Relaxed structures from a DFT study of Bi on C's site at the intrinsic stacking fault on (111) in C (Fd-3m)

They can include metastable forms, forms that only their symmetry keeps from distorting, and reference structures, such as a clean host or a free molecule. Many lattices were held, and may come from another functional. Learned potentials proposed many of the starting structures, and made any amorphous part.

A periodic cell with the fault and a point defect at one site (1 Bi and 263 C atoms, charge +1), relaxed in r2SCAN:
264
Lattice="7.5537 -4.3611 0 0 8.7223 0 0 0 22.6721" pbc="T T T"
C 6.294 -2.18 1.494
C 0.002 0.001 1.49
C 2.518 0 1.496
C 5.034 0.001 1.49
C 7.553 0 1.494
C 1.259 2.18 1.496
C 3.777 2.18 1.496
C 6.296 2.181 1.494
C 2.518 4.358 1.49
C 5.038 4.361 1.494
C 1.259 6.54 1.494
C 3.777 6.54 1.494
C 5.036 -2.908 2.006
C 1.259 -0.727 2.004
C 3.777 -0.728 2.004
C 6.289 -0.724 2
C 0 1.453 2.004
C 2.518 1.453 2.01
C 5.036 1.453 2.004
C 1.259 3.634 2.004
C 3.777 3.634 2.004
C 6.301 3.637 2
C 0 5.814 2.006
C 2.518 5.808 2
C 5.036 -2.908 3.544
C 7.55 -2.905 3.54
C 3.776 -0.732 3.54
C 6.285 -0.721 3.531
C 5.04 1.456 3.54
C 1.255 3.636 3.54
C 3.781 3.636 3.54
C 6.305 3.64 3.531
C 0 5.815 3.544
C 2.518 5.803 3.531
C 1.26 7.991 3.54
C 2.518 1.453 3.551
C 7.534 -1.443 4.033
C 5.056 2.918 4.033
C 2.518 7.246 4.033
C 6.297 -3.631 4.054
C 5.032 -1.454 4.054
C 1.256 0.725 4.056
C 3.779 0.725 4.057
C 6.293 0.73 4.054
C 2.518 2.91 4.057
C 1.258 5.084 4.054
C 3.778 5.084 4.054
C 0.004 7.269 4.054
C 7.517 -1.433 5.549
C 5.072 2.928 5.549
C 2.518 7.227 5.549
C 6.295 -3.627 5.597
C 5.029 -1.457 5.597
C 1.245 0.719 5.597
C 3.79 0.719 5.597
C 6.294 0.734 5.597
C 2.518 2.923 5.597
C 1.253 5.084 5.597
C 3.782 5.084 5.597
C 0.006 7.265 5.597
C 6.278 -2.175 6.109
C 2.518 -0.076 6.058
C 5.04 -0.003 6.117
C 7.54 0.012 6.109
C 1.193 2.219 6.058
C 3.843 2.219 6.058
C 6.311 2.186 6.109
C 2.518 4.367 6.116
C 5.049 4.373 6.109
C 7.549 4.358 6.117
C 1.255 6.524 6.109
C 3.78 6.524 6.109
C 2.518 -0.352 7.545
C 0.954 2.357 7.544
C 4.081 2.357 7.545
C 6.237 -2.17 7.674
C 5.038 -0.001 7.664
C 7.516 0.045 7.674
C 6.352 2.191 7.674
C 2.518 4.364 7.664
C 5.073 4.406 7.674
C 7.551 4.36 7.664
C 1.239 6.487 7.674
C 3.796 6.487 7.674
C 5.036 -2.907 8.192
C 7.463 -2.883 8.179
C 3.8 -0.817 8.179
C 6.278 -0.717 8.196
Bi 2.517 1.454 8.195
C 5.125 1.479 8.18
C 6.311 3.644 8.196
C 1.192 3.7 8.179
C 3.843 3.7 8.179
C 0 5.815 8.192
C 2.518 5.796 8.196
C 1.235 7.905 8.179
C 5.036 -2.907 9.748
C 6.284 -0.721 9.749
C 6.305 3.64 9.749
C 0 5.815 9.748
C 2.518 5.803 9.749
C 7.542 -2.895 9.759
C 3.772 -0.743 9.759
C 5.047 1.466 9.76
C 1.242 3.638 9.759
C 3.793 3.638 9.759
C 1.264 7.98 9.759
C 2.518 1.454 10.112
C 6.293 -3.631 10.274
C 5.034 -1.457 10.274
C 7.543 -1.448 10.278
C 6.297 0.73 10.274
C 5.046 2.914 10.278
C 1.255 5.088 10.274
C 3.781 5.088 10.274
C 0.002 7.265 10.274
C 2.518 7.256 10.278
C 1.232 0.711 10.365
C 3.805 0.711 10.365
C 2.518 2.939 10.364
C 2.518 -1.454 11.849
C 5.039 -1.458 11.845
C 6.299 0.726 11.845
C 0 2.908 11.849
C 5.036 2.908 11.849
C 7.551 2.904 11.845
C 1.257 5.092 11.845
C 3.779 5.092 11.845
C 6.29 5.087 11.845
C 1.229 0.709 11.9
C 3.807 0.709 11.9
C 2.518 2.943 11.9
C 5.036 -2.908 12.364
C 7.541 -2.908 12.385
C 3.784 -0.738 12.385
C 6.296 -0.728 12.365
C 2.518 1.454 12.404
C 5.049 1.453 12.385
C 1.253 3.646 12.385
C 3.783 3.645 12.385
C 6.294 3.634 12.366
C 0 5.815 12.364
C 2.518 5.816 12.365
C 1.253 7.985 12.385
C 5.036 -2.908 13.929
C 7.548 -2.905 13.939
C 3.778 -0.734 13.939
C 6.294 -0.726 13.93
C 2.518 1.454 13.947
C 5.042 1.456 13.939
C 1.254 3.638 13.939
C 3.783 3.638 13.939
C 6.297 3.635 13.93
C 0 5.815 13.929
C 2.518 5.813 13.93
C 1.259 7.989 13.939
C 5.037 -1.456 14.448
C 6.297 0.727 14.448
C 1.258 5.09 14.448
C 3.778 5.09 14.448
C 6.293 5.088 14.448
C 0 7.267 14.448
C 7.551 -1.452 14.451
C 1.257 0.725 14.453
C 3.78 0.725 14.454
C 2.518 2.91 14.454
C 5.04 2.909 14.451
C 2.518 7.264 14.451
C 5.037 -1.455 15.983
C 7.553 -1.453 15.984
C 1.258 0.726 15.985
C 3.779 0.726 15.985
C 6.297 0.726 15.983
C 2.518 2.909 15.985
C 5.038 2.908 15.984
C 1.259 5.089 15.983
C 3.778 5.089 15.983
C 6.294 5.087 15.983
C -0.001 7.267 15.983
C 2.518 7.267 15.984
C 3.778 -2.181 16.495
C 6.295 -2.181 16.495
C 2.518 -0.001 16.495
C 5.038 -0.001 16.495
C 1.259 2.181 16.494
C 3.778 2.18 16.494
C 6.295 2.18 16.495
C 0.001 4.361 16.495
C 2.518 4.362 16.495
C 5.036 4.361 16.495
C 1.259 6.541 16.495
C -0.001 8.721 16.495
C 3.778 -2.181 18.03
C 6.295 -2.181 18.03
C 0 -0.001 18.03
C 2.518 -0.001 18.029
C 5.037 -0.001 18.03
C 1.259 2.18 18.029
C 3.778 2.18 18.029
C 6.295 2.18 18.03
C 0.001 4.361 18.03
C 2.519 4.361 18.03
C 5.036 4.361 18.029
C 1.259 6.541 18.03
C 5.036 -2.908 18.54
C 1.259 -0.727 18.54
C 3.778 -0.727 18.54
C 6.296 -0.728 18.54
C 0.001 1.453 18.54
C 2.519 1.453 18.539
C 5.037 1.453 18.54
C 1.26 3.634 18.54
C 3.777 3.634 18.54
C 6.295 3.634 18.54
C 0.001 5.814 18.54
C 2.518 5.815 18.54
C 5.037 -2.908 20.075
C 1.26 -0.727 20.075
C 3.778 -0.727 20.075
C 6.296 -0.728 20.075
C 0.001 1.453 20.075
C 2.519 1.453 20.074
C 5.037 1.453 20.075
C 1.26 3.634 20.075
C 3.778 3.634 20.075
C 6.295 3.634 20.075
C 0.001 5.814 20.075
C 2.519 5.814 20.075
C 6.296 -3.635 20.585
C 2.519 -1.454 20.585
C 5.037 -1.454 20.585
C 1.26 0.727 20.585
C 3.777 0.726 20.585
C 6.296 0.726 20.585
C 0.001 2.907 20.585
C 2.519 2.906 20.585
C 5.036 2.907 20.585
C 1.26 5.087 20.585
C 3.778 5.087 20.585
C 0.001 7.268 20.585
C 6.296 -3.635 22.12
C 2.519 -1.454 22.121
C 5.036 -1.454 22.12
C 1.26 0.727 22.12
C 3.777 0.727 22.12
C 6.295 0.727 22.12
C 0.001 2.907 22.121
C 2.518 2.906 22.12
C 5.036 2.907 22.121
C 1.26 5.087 22.12
C 3.778 5.087 22.12
C 0.001 7.268 22.12
C 3.778 -2.181 22.631
C 6.295 -2.181 22.631
C 0.002 0 22.629
C 2.518 0 22.632
C 5.035 0 22.629
C 1.26 2.18 22.632
C 3.777 2.18 22.632
C 6.296 2.18 22.631
C 0 4.361 22.631
C 2.518 4.359 22.629
C 5.037 4.361 22.631
C 1.259 6.541 22.631

A periodic cell with the fault and a point defect at one site (1 Bi and 263 C atoms, charge +1), relaxed in r2SCAN:
264
Lattice="7.5537 -4.3611 0 0 8.7223 0 0 0 22.6721" pbc="T T T"
C 2.518 -0.35 1.378
C 0.956 2.355 1.378
C 4.08 2.355 1.378
C 6.238 -2.171 1.506
C 5.039 -0.002 1.494
C 7.517 0.044 1.506
C 6.353 2.19 1.506
C 2.518 4.364 1.495
C 5.074 4.405 1.506
C 7.551 4.359 1.494
C 1.239 6.487 1.506
C 3.797 6.486 1.506
C 5.036 -2.908 2.024
C 7.464 -2.884 2.01
C 3.801 -0.817 2.011
C 6.279 -0.718 2.027
Bi 2.518 1.454 2.039
C 5.126 1.477 2.011
C 6.311 3.643 2.027
C 1.194 3.7 2.011
C 3.843 3.7 2.011
C 0 5.814 2.024
C 2.518 5.796 2.027
C 1.235 7.905 2.011
C 5.036 -2.908 3.583
C 7.542 -2.897 3.592
C 3.773 -0.743 3.592
C 6.285 -0.722 3.581
C 5.048 1.465 3.592
C 1.244 3.639 3.592
C 3.793 3.639 3.592
C 6.305 3.639 3.581
C 0 5.814 3.583
C 2.518 5.804 3.581
C 1.263 7.979 3.592
C 2.518 1.453 3.962
C 6.293 -3.633 4.104
C 5.036 -1.457 4.104
C 7.544 -1.448 4.105
C 6.297 0.728 4.104
C 5.046 2.913 4.105
C 1.257 5.088 4.104
C 3.779 5.088 4.104
C 0.001 7.266 4.104
C 2.518 7.256 4.105
C 1.228 0.708 4.195
C 3.808 0.708 4.195
C 2.518 2.943 4.195
C 5.038 -1.456 5.654
C 7.549 -1.451 5.653
C 1.225 0.707 5.705
C 3.811 0.707 5.705
C 6.298 0.725 5.654
C 2.518 2.946 5.705
C 5.041 2.91 5.653
C 7.552 2.905 5.654
C 1.258 5.091 5.654
C 3.778 5.091 5.654
C 6.292 5.087 5.654
C 2.518 7.263 5.654
C 3.779 -2.181 6.165
C 6.294 -2.183 6.165
C 2.518 -0.012 6.185
C 5.053 -0.01 6.193
C 1.249 2.186 6.185
C 3.787 2.186 6.185
C 6.296 2.179 6.165
C 0.001 4.362 6.165
C 2.518 4.38 6.193
C 5.035 4.362 6.165
C 7.537 4.351 6.193
C 1.257 6.541 6.165
C 3.778 -2.181 7.707
C 6.295 -2.182 7.707
C 2.518 -0.005 7.715
C 5.046 -0.006 7.72
C 1.255 2.182 7.715
C 3.781 2.182 7.715
C 6.295 2.179 7.707
C 0.001 4.361 7.707
C 2.518 4.372 7.72
C 5.035 4.361 7.707
C 7.544 4.355 7.72
C 1.258 6.541 7.707
C 5.036 -2.908 8.219
C 7.55 -2.909 8.224
C 3.78 -0.73 8.224
C 6.299 -0.73 8.226
C 2.518 1.453 8.221
C 5.039 1.452 8.224
C 1.258 3.637 8.224
C 3.778 3.637 8.224
C 6.29 3.631 8.226
C 0 5.814 8.219
C 2.518 5.819 8.226
C 1.256 7.992 8.224
C 5.036 -2.908 9.755
C 7.552 -2.908 9.757
C 3.778 -0.728 9.757
C 6.298 -0.729 9.758
C 2.518 1.453 9.756
C 5.037 1.453 9.757
C 1.259 3.635 9.757
C 3.777 3.635 9.757
C 6.292 3.632 9.758
C 0 5.814 9.755
C 2.518 5.818 9.758
C 1.258 7.994 9.757
C 2.518 -1.453 10.274
C 5.037 -1.455 10.272
C 1.258 0.726 10.271
C 3.778 0.726 10.271
C 6.296 0.726 10.272
C 0.001 2.906 10.274
C 2.518 2.908 10.271
C 5.035 2.907 10.274
C 7.553 2.906 10.272
C 1.259 5.089 10.272
C 3.777 5.089 10.272
C 6.294 5.087 10.272
C 6.294 -3.635 11.829
C 2.518 -1.454 11.829
C 5.036 -1.454 11.829
C 1.259 0.726 11.828
C 3.777 0.726 11.828
C 6.295 0.726 11.829
C 0.001 2.907 11.829
C 2.518 2.907 11.828
C 5.036 2.907 11.829
C 1.259 5.088 11.829
C 3.777 5.088 11.829
C 0 7.268 11.829
C 5.036 -2.908 12.348
C 1.259 -0.727 12.348
C 3.777 -0.727 12.348
C 6.295 -0.728 12.348
C 0 1.453 12.348
C 2.518 1.453 12.347
C 5.036 1.453 12.348
C 1.259 3.634 12.348
C 3.777 3.634 12.348
C 6.295 3.634 12.348
C 0 5.814 12.348
C 2.518 5.815 12.348
C 5.036 -2.908 13.904
C 1.259 -0.727 13.904
C 3.777 -0.727 13.904
C 6.295 -0.727 13.904
C 0 1.453 13.904
C 2.518 1.453 13.904
C 5.036 1.453 13.904
C 1.259 3.634 13.904
C 3.777 3.634 13.904
C 6.295 3.634 13.904
C 0 5.814 13.904
C 2.518 5.815 13.905
C 6.295 -3.635 14.419
C 2.518 -1.454 14.42
C 5.036 -1.454 14.419
C 1.26 0.727 14.419
C 3.777 0.727 14.419
C 6.295 0.726 14.419
C 0.001 2.907 14.42
C 2.518 2.907 14.419
C 5.036 2.907 14.42
C 1.259 5.088 14.419
C 3.777 5.088 14.419
C 0 7.268 14.419
C 6.295 -3.634 15.952
C 2.518 -1.454 15.954
C 5.036 -1.454 15.952
C 1.26 0.727 15.952
C 3.777 0.727 15.952
C 6.295 0.727 15.952
C 0 2.907 15.953
C 2.518 2.906 15.952
C 5.036 2.907 15.953
C 1.259 5.087 15.952
C 3.777 5.087 15.952
C 0.001 7.268 15.952
C 3.777 -2.181 16.463
C 6.295 -2.181 16.463
C 0.001 0 16.462
C 2.518 0 16.464
C 5.035 0 16.462
C 1.26 2.18 16.464
C 3.777 2.18 16.464
C 6.295 2.18 16.463
C 0 4.361 16.463
C 2.518 4.359 16.462
C 5.036 4.361 16.463
C 1.259 6.541 16.463
C 6.294 -2.18 17.998
C 0.002 0.001 17.995
C 2.518 0 18
C 5.034 0.001 17.994
C 7.553 0 17.998
C 1.259 2.18 18
C 3.777 2.18 18
C 6.296 2.181 17.998
C 2.518 4.359 17.995
C 5.037 4.361 17.998
C 1.259 6.54 17.998
C 3.777 6.54 17.998
C 5.036 -2.908 18.51
C 1.259 -0.727 18.508
C 3.777 -0.727 18.508
C 6.29 -0.724 18.504
C 0 1.453 18.508
C 2.518 1.453 18.514
C 5.036 1.454 18.508
C 1.259 3.634 18.508
C 3.777 3.634 18.508
C 6.301 3.637 18.504
C 0 5.814 18.51
C 2.518 5.808 18.504
C 5.036 -2.908 20.047
C 7.55 -2.905 20.044
C 3.777 -0.732 20.044
C 6.286 -0.722 20.035
C 5.04 1.456 20.044
C 1.255 3.636 20.044
C 3.781 3.636 20.044
C 6.305 3.639 20.035
C 0 5.814 20.047
C 2.518 5.803 20.035
C 1.26 7.991 20.044
C 2.518 1.453 20.054
C 7.535 -1.443 20.537
C 5.055 2.918 20.537
C 2.518 7.246 20.537
C 6.297 -3.632 20.558
C 5.033 -1.454 20.558
C 1.257 0.725 20.56
C 3.779 0.725 20.56
C 6.293 0.729 20.558
C 2.518 2.91 20.56
C 1.258 5.084 20.558
C 3.779 5.084 20.558
C 0.004 7.268 20.558
C 6.295 -3.628 22.1
C 5.03 -1.457 22.1
C 7.519 -1.434 22.055
C 1.246 0.719 22.101
C 3.791 0.719 22.101
C 6.295 0.733 22.1
C 2.518 2.923 22.101
C 5.072 2.927 22.055
C 1.254 5.084 22.1
C 3.783 5.084 22.1
C 2.518 7.227 22.055
C 0.006 7.265 22.1
C 6.279 -2.176 22.613
C 2.518 -0.075 22.563
C 5.041 -0.003 22.62
C 7.541 0.011 22.613
C 1.195 2.217 22.563
C 3.842 2.217 22.563
C 6.312 2.185 22.613
C 2.518 4.366 22.62
C 5.049 4.372 22.613
C 7.549 4.358 22.62
C 1.256 6.524 22.613
C 3.781 6.524 22.613

A periodic cell with the fault and a point defect at one site (1 Bi and 263 C atoms, charge +1), relaxed in r2SCAN:
264
Lattice="7.5537 -4.3611 0 0 8.7223 0 0 0 22.6721" pbc="T T T"
C 3.768 -2.175 1.524
C 6.279 -2.176 1.536
C 2.531 0.011 1.536
C 5.036 0 1.526
C 1.275 2.185 1.536
C 3.787 2.186 1.524
C 6.299 2.164 1.536
C 0.001 4.35 1.524
C 2.518 4.361 1.526
C 5.024 4.373 1.536
C 1.256 6.526 1.536
C 0.001 0 1.907
C 5.026 -2.901 2.049
C 3.779 -0.725 2.047
C 6.293 -0.726 2.047
C 2.529 1.46 2.049
C 5.037 1.451 2.047
C 1.262 3.635 2.047
C 3.776 3.636 2.047
C 0.001 5.803 2.049
C 2.518 5.813 2.047
C 1.291 -0.745 2.139
C 0 1.49 2.139
C 6.264 3.616 2.139
C 5.031 -2.905 3.597
C 1.293 -0.746 3.649
C 3.78 -0.728 3.598
C 6.294 -0.724 3.598
C 0 1.493 3.649
C 2.523 1.456 3.597
C 5.034 1.451 3.598
C 1.26 3.637 3.598
C 3.774 3.633 3.598
C 6.261 3.615 3.649
C 0 5.809 3.597
C 2.521 5.813 3.598
C 6.286 -3.629 4.129
C 2.535 -1.464 4.137
C 5.037 -1.452 4.109
C 1.269 0.732 4.129
C 3.779 0.725 4.109
C 6.293 0.726 4.109
C 0 2.927 4.137
C 2.518 2.909 4.109
C 5.019 2.898 4.137
C 1.261 5.088 4.109
C 3.776 5.086 4.109
C 0 7.257 4.129
C 6.291 -3.632 5.66
C 2.529 -1.46 5.664
C 5.037 -1.453 5.652
C 1.264 0.729 5.66
C 3.777 0.726 5.652
C 6.294 0.727 5.651
C 0 2.919 5.664
C 2.518 2.908 5.651
C 5.026 2.901 5.664
C 1.26 5.088 5.652
C 3.777 5.087 5.652
C 0 7.264 5.659
C 3.782 -2.183 6.17
C 6.295 -2.177 6.168
C 0 0 6.165
C 2.522 -0.001 6.168
C 5.036 0 6.163
C 1.26 2.184 6.168
C 3.773 2.178 6.17
C 6.292 2.178 6.168
C 0 4.366 6.17
C 2.518 4.361 6.163
C 5.033 4.36 6.168
C 1.262 6.539 6.168
C 3.78 -2.182 7.704
C 6.295 -2.179 7.703
C 0 0 7.701
C 2.52 0 7.703
C 5.036 0 7.701
C 1.26 2.182 7.703
C 3.774 2.179 7.704
C 6.294 2.179 7.703
C 0 4.364 7.704
C 2.518 4.361 7.701
C 5.035 4.361 7.703
C 1.26 6.541 7.703
C 5.037 -2.908 8.215
C 1.26 -0.727 8.212
C 3.778 -0.728 8.213
C 6.295 -0.726 8.213
C 0 1.454 8.212
C 2.518 1.453 8.215
C 5.035 1.453 8.213
C 1.259 3.635 8.213
C 3.776 3.634 8.213
C 6.295 3.634 8.212
C 0 5.815 8.215
C 2.519 5.814 8.213
C 5.037 -2.908 9.748
C 1.259 -0.727 9.747
C 3.778 -0.727 9.747
C 6.295 -0.727 9.747
C 0 1.454 9.747
C 2.518 1.453 9.748
C 5.036 1.453 9.747
C 1.259 3.635 9.747
C 3.777 3.634 9.747
C 6.295 3.634 9.747
C 0 5.815 9.748
C 2.519 5.814 9.747
C 6.295 -3.634 10.262
C 2.518 -1.454 10.262
C 5.036 -1.454 10.262
C 1.259 0.727 10.262
C 3.777 0.727 10.262
C 6.295 0.727 10.263
C 0 2.908 10.262
C 2.518 2.907 10.262
C 5.036 2.907 10.262
C 1.259 5.088 10.263
C 3.777 5.088 10.263
C 0 7.268 10.262
C 6.295 -3.634 11.819
C 2.518 -1.454 11.819
C 5.036 -1.454 11.819
C 1.259 0.727 11.819
C 3.777 0.727 11.819
C 6.295 0.727 11.819
C 0 2.907 11.819
C 2.518 2.907 11.819
C 5.036 2.908 11.819
C 1.259 5.088 11.819
C 3.777 5.088 11.819
C 0.001 7.269 11.819
C 5.036 -2.907 12.338
C 1.259 -0.727 12.338
C 3.777 -0.727 12.338
C 6.295 -0.727 12.338
C 0 1.453 12.338
C 2.518 1.454 12.338
C 5.036 1.454 12.338
C 1.259 3.634 12.338
C 3.777 3.634 12.338
C 6.296 3.634 12.338
C 0 5.815 12.338
C 2.518 5.815 12.338
C 5.036 -2.907 13.895
C 1.259 -0.727 13.894
C 3.777 -0.727 13.894
C 6.295 -0.727 13.894
C 0.001 1.453 13.894
C 2.518 1.454 13.895
C 5.037 1.454 13.894
C 1.26 3.634 13.894
C 3.778 3.635 13.894
C 6.296 3.635 13.894
C 0.001 5.815 13.895
C 2.518 5.815 13.894
C 6.296 -3.634 14.41
C 2.517 -1.453 14.408
C 5.036 -1.453 14.409
C 1.259 0.727 14.41
C 3.778 0.727 14.409
C 6.295 0.727 14.409
C 0.001 2.906 14.408
C 2.519 2.908 14.409
C 5.038 2.908 14.408
C 1.26 5.088 14.409
C 3.777 5.088 14.409
C 0.001 7.269 14.41
C 6.295 -3.634 15.945
C 2.517 -1.452 15.939
C 5.035 -1.453 15.943
C 1.26 0.727 15.945
C 3.779 0.728 15.943
C 6.296 0.725 15.943
C 0.001 2.905 15.939
C 2.52 2.908 15.943
C 5.038 2.909 15.939
C 1.26 5.087 15.943
C 3.776 5.089 15.943
C 0.001 7.269 15.945
C 3.772 -2.177 16.449
C 3.783 2.184 16.449
C 0.001 4.355 16.449
C 6.295 -2.18 16.453
C 0.001 0 16.458
C 2.519 0 16.453
C 5.037 0 16.455
C 1.26 2.181 16.453
C 6.295 2.18 16.453
C 2.519 4.361 16.455
C 5.036 4.362 16.453
C 1.26 6.542 16.453
C 3.768 -2.175 17.979
C 6.291 -2.179 17.988
C 0.001 0 17.998
C 2.522 0.003 17.988
C 5.037 0 17.992
C 1.264 2.182 17.988
C 3.787 2.186 17.979
C 6.296 2.176 17.988
C 0.001 4.35 17.979
C 2.519 4.361 17.992
C 5.033 4.364 17.988
C 1.259 6.537 17.988
C 5.017 -2.896 18.482
C 1.262 -0.728 18.504
C 3.775 -0.724 18.502
C 6.294 -0.73 18.502
C 0.001 1.457 18.504
C 2.538 1.465 18.482
C 5.04 1.454 18.502
C 1.261 3.631 18.502
C 3.78 3.637 18.502
C 6.293 3.633 18.504
C 0.001 5.793 18.482
C 2.515 5.815 18.502
C 5.001 -2.887 19.999
C 1.273 -0.734 20.045
C 3.777 -0.72 20.044
C 6.29 -0.73 20.044
C 0.001 1.47 20.045
C 2.554 1.474 19.999
C 5.042 1.451 20.044
C 1.265 3.631 20.044
C 3.778 3.641 20.044
C 6.282 3.627 20.045
C 0.001 5.774 19.999
C 2.513 5.812 20.044
C 6.231 -3.597 20.507
C 1.324 0.764 20.507
C 0.001 7.194 20.507
C 2.523 -1.456 20.564
C 5.023 -1.442 20.557
C 3.794 0.732 20.557
C 6.292 0.71 20.557
C 0.001 2.913 20.564
C 2.531 2.919 20.557
C 5.032 2.905 20.564
C 1.263 5.071 20.557
C 3.761 5.094 20.557
C 5.993 -3.459 21.994
C 1.562 0.902 21.994
C 0 6.919 21.994
C 2.521 -1.455 22.11
C 4.999 -1.409 22.122
C 3.835 0.737 22.122
C 6.275 0.672 22.122
C 0.001 2.911 22.11
C 5.034 2.906 22.11
C 2.556 2.952 22.122
C 1.28 5.033 22.122
C 3.72 5.098 22.122
C 3.761 -2.171 22.643
C 6.229 -2.115 22.626
C 2.608 0.024 22.626
C 5.036 0 22.64
C 6.271 2.091 22.626
C 1.325 2.246 22.626
C 3.794 2.19 22.643
C 0.001 4.343 22.643
C 2.518 4.361 22.64
C 4.947 4.385 22.626
C 1.283 6.452 22.626
Bi 0.001 0 22.656
